Relaxed crystal structures

Ti7W8 (P42/mnm), relaxed in revTPSS:
{"group": "P4_2/mnm", "cell": {"a": 9.698, "c": 5.142}, "sites": [["Ti", "2a", 0, 0, 0], ["Ti", "4f", 0.3952, 0.3952, 0], ["Ti", "8i", 0.1311, 0.4671, 0], ["W", "8i", 0.0632, 0.7414, 0], ["W", "8j", 0.1852, 0.1852, 0.25]]}
